Relaxed surfaces of ThCo2Fe2Si2P10 (C2/m)

Miller indices refer to the conventional cell with roughly a = 11.0 Å, b = 7.8 Å, c = 7.8 Å, beta = 135.0°. A slab's termination, or an adsorbate's site, needn't be the most stable one. Unless it was free, the lattice is the bulk crystal's, which may come from another functional.

A (010) slab (6 Co, 6 Fe, 30 P, 6 Si and 3 Th atoms), relaxed in r2SCAN+rVV10 with the first 17 atoms held:
51
Lattice="7.7395 0 0 -0.0737 7.7665 0 0 0 26.2711" pbc="T T F"
Si 5.034 1.089 11.749
P 2.674 1.196 11.749
Th 3.833 3.883 11.749
P 4.992 6.57 11.749
Si 2.631 6.678 11.749
P 7.722 1.174 12.914
P -0.056 6.593 12.914
P 1.114 3.884 12.974
P 6.552 3.883 12.974
Fe 1.916 1.942 13.718
Co 5.786 1.942 13.718
Co 1.88 5.825 13.718
Fe 5.749 5.825 13.718
P 2.719 0 14.462
P 5.021 0 14.462
P 3.851 2.71 14.522
P 3.815 5.057 14.522
P 1.269 2.578 7.549
P 6.397 5.188 7.549
Th 0 0 8.044
Si 6.775 3.033 8.04
Si 0.89 4.733 8.04
P 2.779 0.001 9.064
P 4.96 -0.001 9.064
P 3.837 2.813 9.082
P 3.828 4.953 9.082
Fe 1.897 1.95 9.736
Co 5.803 1.962 9.741
Co 1.863 5.805 9.741
Fe 5.769 5.816 9.736
P 1.089 3.871 10.529
P 6.577 3.895 10.529
P -0.012 1.216 10.601
P -0.062 6.551 10.601
Th 0 0 15.655
P 1.173 2.682 15.689
Si 6.529 2.8 15.705
Si 1.137 4.967 15.705
P 6.492 5.085 15.689
P 3.855 2.749 16.895
P 3.811 5.017 16.895
P 2.74 0.006 16.957
P 4.925 7.761 16.957
Fe 1.893 1.946 17.596
Co 5.817 1.943 17.6
Co 1.849 5.824 17.6
Fe 5.773 5.82 17.596
P 1.076 3.885 18.222
P 6.59 3.881 18.222
P -0.004 1.082 18.326
P 7.67 6.684 18.326

A (100) slab (12 Co, 12 Fe, 60 P, 12 Si and 6 Th atoms), relaxed in r2SCAN+rVV10:
102
Lattice="7.8774 0 0 0 15.4789 0 0 0 27.2697" pbc="T T F"
P 5.769 15.288 7.749
P 3.043 11.141 7.947
Co 6.022 13.279 7.934
Co 5.988 6.163 8.088
P 3.548 2.955 8.382
Fe 4.916 10.225 8.416
P 2.889 7.261 8.509
P 5.003 8.042 8.513
Si 3.965 13.196 8.649
Si 4.065 5.269 8.719
P 3.078 15.393 8.758
Fe 5.015 1.282 9.059
P 1.589 2.751 9.637
P 1.545 10.602 9.578
P 6.595 2.682 9.713
P 6.713 4.982 9.705
Th 0.081 0.127 9.802
P 1.139 4.956 9.768
Th 7.841 7.851 9.849
P 6.449 10.501 9.807
P 6.745 12.707 9.828
P 1.105 12.767 9.814
Si 4.054 10.471 10.572
Si 3.902 2.742 10.746
P 2.802 7.682 10.815
P 5.113 0.059 10.944
P 5.141 7.794 10.934
P 3.945 12.797 10.903
P 3.962 5.081 10.956
P 2.831 15.438 11
Co 2.042 9.691 11.567
Co 2 1.95 11.69
Co 5.904 1.974 11.685
Fe 1.973 5.808 11.694
Fe 5.936 5.831 11.684
Fe 1.989 13.539 11.746
Fe 5.922 13.586 11.67
Co 5.949 9.698 11.764
P 1.162 3.881 12.442
P 0.023 6.583 12.428
P 1.199 11.618 12.433
P 0.023 14.328 12.433
Si 0.013 1.224 12.533
P 6.716 3.903 12.453
Si 0.066 8.985 12.54
P 6.739 11.638 12.472
P 2.735 1.19 13.647
P 5.154 1.195 13.627
Th 3.936 3.914 13.625
P 2.735 6.638 13.603
P 5.154 6.633 13.623
P 2.758 8.95 13.567
P 5.176 8.914 13.641
Th 3.974 11.654 13.625
P 5.176 14.394 13.609
P 2.758 14.358 13.684
Si 0.013 6.605 14.718
Si 0.066 14.322 14.711
P 0.023 1.245 14.822
P 1.162 3.948 14.809
P 6.716 3.926 14.797
P 0.023 8.979 14.818
P 1.199 11.689 14.817
P 6.739 11.669 14.778
Fe 1.989 9.768 15.505
Co 5.949 13.61 15.487
Fe 1.973 2.02 15.557
Fe 5.936 1.997 15.567
Co 2 5.878 15.56
Co 5.904 5.854 15.565
Fe 5.922 9.722 15.58
Co 2.042 13.616 15.684
P 5.141 0.035 16.317
P 3.962 2.748 16.295
P 5.113 7.769 16.306
P 2.831 7.869 16.251
P 3.945 10.51 16.347
P 2.802 0.146 16.436
Si 3.902 5.086 16.504
Si 4.054 12.836 16.679
Th 0.081 7.701 17.448
P 1.105 10.54 17.436
P 6.745 10.6 17.422
P 6.449 12.806 17.443
Th 7.841 15.456 17.401
P 6.713 2.847 17.545
P 1.139 2.872 17.483
P 6.595 5.146 17.538
P 1.589 5.077 17.614
P 1.545 12.705 17.673
Fe 5.015 6.546 18.192
Si 4.065 2.559 18.531
P 3.078 7.914 18.492
Si 3.965 10.111 18.602
P 2.889 0.567 18.742
P 5.003 15.265 18.738
Fe 4.916 13.082 18.835
P 3.548 4.873 18.868
Co 5.988 1.665 19.162
Co 6.022 10.028 19.316
P 3.043 12.166 19.304
P 5.769 8.019 19.501

A (10-1) slab (6 Co, 6 Fe, 30 P, 6 Si and 3 Th atoms), relaxed in r2SCAN+rVV10 with the first 17 atoms held:
51
Lattice="7.7668 0 0 0 7.8774 0 0 0 26.0847" pbc="T T F"
P 2.746 1.165 11.68
P 5.094 1.165 11.693
Th 3.92 3.939 11.686
P 2.746 6.712 11.68
P 5.094 6.712 11.693
P 0.047 1.225 12.837
P 0.047 6.652 12.837
P 1.244 3.939 12.87
Si 6.726 3.939 12.861
Fe 1.997 1.969 13.621
Co 5.88 1.969 13.621
Fe 1.997 5.908 13.621
Co 5.88 5.908 13.621
P 2.749 0 14.372
Si 5.034 0 14.381
P 3.946 2.713 14.405
P 3.946 5.164 14.405
P 1.158 2.788 7.773
P 6.629 2.78 7.759
P 1.158 5.09 7.773
P 6.629 5.098 7.759
Th 7.628 0 7.982
P 5.009 0 8.878
P 3.885 2.855 9.07
P 3.885 5.023 9.07
Si 2.83 0 9.19
Co 1.954 1.972 9.714
Fe 5.829 1.979 9.72
Co 1.954 5.905 9.714
Fe 5.829 5.898 9.72
P 0.005 1.276 10.537
Si 1.1 3.939 10.453
P 6.601 3.939 10.473
P 0.005 6.602 10.537
Th 0.084 0 15.473
P 6.657 2.783 15.549
P 6.657 5.095 15.549
P 1.25 2.779 15.551
P 1.25 5.099 15.551
P 3.972 2.787 16.739
P 3.972 5.091 16.739
Si 2.914 0 16.753
P 5.195 0 16.849
Co 1.99 1.995 17.386
Fe 5.998 2.019 17.438
Co 1.99 5.883 17.386
Fe 5.998 5.858 17.438
P 0.135 1.116 18.137
Si 1.205 3.939 18.095
P 0.135 6.761 18.137
P 6.65 3.939 18.172

A (11-1) slab (4 Co, 4 Fe, 20 P, 4 Si and 2 Th atoms), relaxed in r2SCAN+rVV10 with the first 14 atoms held:
34
Lattice="6.7294 0 0 -2.2896 6.3728 0 0 0 25.803" pbc="T T F"
Fe -1.044 3.161 11.392
Th 2.321 3.161 11.392
Co 1.176 6.347 11.392
P 0.111 1.439 12.236
Si 3.249 5.934 12.23
P 0.055 4.771 12.472
P 3.277 1.064 13.331
P 4.612 2.995 13.34
P -1.256 5.71 14.114
Fe 1.262 1.554 14.152
P 1.49 3.771 14.19
Co 3.482 4.741 14.152
P 4.641 0.114 14.964
P 5.976 2.045 14.973
P -1.311 4.379 7.842
P -0.071 6.21 7.928
Co 1.174 1.594 8.743
P 3.139 2.574 8.734
Fe 3.413 4.748 8.714
P 6.037 0.517 8.781
P 0.009 3.358 9.406
P 1.354 5.268 9.407
P 4.594 1.546 10.223
Si 1.419 0.355 10.531
P 4.556 4.867 10.549
P 0.186 4.715 15.931
P 2.414 1.703 16.065
Si 3.671 3.612 16.171
Th 0.189 0.007 16.806
Fe 3.647 0 16.861
Co -0.929 3.057 16.852
Si 1.16 2.944 17.607
P 4.517 1.694 17.762
P 2.49 4.731 17.914

A (110) slab (4 Co, 4 Fe, 20 P, 4 Si and 2 Th atoms), relaxed in r2SCAN+rVV10 with the first 14 atoms held:
34
Lattice="6.7294 0 0 2.3211 6.3613 0 0 0 25.8791" pbc="T T F"
Th 0 0 11.427
Fe 3.365 0 11.427
Co 1.161 3.181 11.427
P 4.464 1.738 12.288
P 3.152 3.629 12.287
P 6.76 4.752 12.539
P 2.211 0.122 13.341
Si 0.928 2.105 13.417
Co 5.585 1.583 14.192
P 5.396 3.807 14.174
Fe 3.38 4.764 14.192
P 8.094 5.72 14.21
Si 3.511 1.061 14.967
P 2.229 3.044 15.044
P 6.867 3.272 7.611
Si 5.573 4.955 8.178
P 0.844 0.56 8.745
P 3.725 2.664 8.738
Fe 5.667 1.671 8.773
Co 3.496 4.792 8.842
Si 8.082 4.208 9.354
P 6.852 6.267 9.493
P 2.285 1.608 10.206
P 5.912 2.732 10.596
P 4.608 4.605 10.638
P 6.737 4.777 15.928
P 6.696 1.44 16.109
P 3.577 5.905 16.092
Co 3.275 0.026 16.9
Th 4.381 3.15 16.871
Fe 1.174 3.165 16.942
P 5.288 0.46 17.791
P 2.187 4.992 17.756
P 2.125 1.533 17.908

A (100) slab (20 Co, 20 Fe, 100 P, 20 Si and 10 Th atoms), relaxed in r2SCAN+rVV10 with the first 58 atoms held:
170
Lattice="7.8774 0 0 0 15.4789 0 0 0 35.0362" pbc="T T F"
Si 0 6.612 14.723
Si 0 14.351 14.723
P 0 1.232 14.831
P 1.165 3.924 14.809
P 6.712 3.924 14.809
P 0 8.972 14.831
P 1.165 11.664 14.809
P 6.712 11.664 14.809
Fe 1.969 1.99 15.576
Fe 5.908 1.99 15.576
Co 1.969 5.86 15.576
Co 5.908 5.86 15.576
Fe 1.969 9.73 15.576
Fe 5.908 9.73 15.576
Co 1.969 13.599 15.576
Co 5.908 13.599 15.576
P 2.774 0.056 16.344
P 5.104 0.056 16.344
P 3.939 2.748 16.322
P 2.774 7.795 16.344
P 5.104 7.795 16.344
P 3.939 10.487 16.322
Si 3.939 5.108 16.43
Si 3.939 12.848 16.43
Th 0 0.074 17.518
P 1.225 2.793 17.518
P 6.652 2.793 17.518
P 1.225 5.094 17.518
P 6.652 5.094 17.518
Th 0 7.813 17.518
P 1.225 10.532 17.518
P 6.652 10.532 17.518
P 1.225 12.834 17.518
P 6.652 12.834 17.518
Si 3.939 2.779 18.607
Si 3.939 10.518 18.607
P 2.774 0.092 18.692
P 5.104 0.092 18.692
P 3.939 5.139 18.714
P 2.774 7.831 18.692
P 5.104 7.831 18.692
P 3.939 12.878 18.714
Co 1.969 2.027 19.46
Co 5.908 2.027 19.46
Fe 1.969 5.897 19.46
Fe 5.908 5.897 19.46
Co 1.969 9.766 19.46
Co 5.908 9.766 19.46
Fe 1.969 13.636 19.46
Fe 5.908 13.636 19.46
P 1.165 3.962 20.228
P 6.712 3.962 20.228
P 0 6.654 20.205
P 1.165 11.702 20.228
P 6.712 11.702 20.228
P 0 14.394 20.205
Si 0 1.275 20.313
Si 0 9.015 20.313
P 5.747 15.278 7.757
Co 5.998 13.269 7.941
P 3.017 11.126 7.958
Co 5.966 6.157 8.097
P 3.529 2.949 8.389
Fe 4.893 10.215 8.426
P 2.867 7.253 8.523
P 4.981 8.033 8.522
Si 4.045 5.263 8.731
Si 3.94 13.186 8.651
P 3.053 15.384 8.755
Fe 4.99 1.271 9.063
P 1.567 2.746 9.637
P 1.519 10.583 9.588
P 6.57 2.672 9.721
P 6.694 4.975 9.713
Th 0.05 0.121 9.819
P 1.121 4.951 9.781
P 6.422 10.493 9.822
P 6.71 12.699 9.839
P 1.068 12.751 9.81
Th 7.824 7.845 9.861
Si 4.029 10.459 10.577
Si 3.883 2.736 10.752
P 2.783 7.673 10.83
P 5.121 7.785 10.945
P 3.917 12.79 10.903
P 5.086 0.052 10.954
P 3.945 5.072 10.967
P 2.803 15.432 10.992
Co 2.021 9.682 11.584
Co 1.979 1.946 11.688
Co 5.882 1.966 11.698
Fe 1.958 5.798 11.71
Fe 5.919 5.824 11.693
Fe 1.956 13.528 11.737
Fe 5.889 13.574 11.688
Co 5.924 9.691 11.778
P 1.148 3.87 12.446
P 0.008 6.583 12.434
P 1.167 11.603 12.435
P 7.866 14.327 12.438
Si 7.872 1.226 12.543
P 6.699 3.896 12.462
P 6.709 11.635 12.49
Si 0.047 8.982 12.553
P 2.714 1.184 13.638
P 5.135 1.185 13.635
Th 3.929 3.889 13.635
P 2.715 6.624 13.626
P 5.163 6.622 13.634
P 2.733 8.93 13.599
Th 3.938 11.622 13.597
P 2.712 14.353 13.644
P 5.152 14.364 13.64
P 5.159 8.906 13.657
P 2.712 1.273 21.392
P 5.152 1.262 21.396
Th 3.938 4.004 21.439
P 2.733 6.696 21.438
P 5.159 6.72 21.379
P 2.715 9.002 21.411
P 5.163 9.005 21.402
Th 3.929 11.738 21.401
P 2.714 14.442 21.398
P 5.135 14.442 21.401
P 6.709 3.992 22.547
Si 0.047 6.644 22.483
Si 7.872 14.4 22.493
P 7.866 1.299 22.598
P 1.167 4.023 22.601
P 0.008 9.044 22.602
P 6.699 11.73 22.575
P 1.148 11.756 22.591
Fe 1.956 2.098 23.3
Fe 5.889 2.053 23.348
Co 5.924 5.935 23.258
Fe 1.958 9.828 23.327
Fe 5.919 9.802 23.343
Co 1.979 13.681 23.348
Co 5.882 13.66 23.338
Co 2.021 5.945 23.453
P 2.803 0.195 24.044
P 5.086 0.095 24.082
P 3.917 2.836 24.133
P 5.121 7.841 24.091
P 3.945 10.554 24.069
P 2.783 7.954 24.207
Si 3.883 12.89 24.285
Si 4.029 5.167 24.46
Th 0.05 0.026 25.217
P 1.068 2.876 25.227
P 6.71 2.927 25.197
P 6.422 5.134 25.214
Th 7.824 7.781 25.176
P 1.121 10.675 25.255
P 6.694 10.651 25.324
P 6.57 12.954 25.315
P 1.519 5.043 25.448
P 1.567 12.88 25.399
Fe 4.99 14.355 25.973
P 3.053 0.242 26.281
Si 4.045 10.363 26.305
Si 3.94 2.441 26.385
P 4.981 7.593 26.514
P 2.867 8.373 26.513
Fe 4.893 5.411 26.61
P 3.529 12.677 26.647
Co 5.966 9.469 26.939
Co 5.998 2.357 27.095
P 3.017 4.501 27.078
P 5.747 0.348 27.279
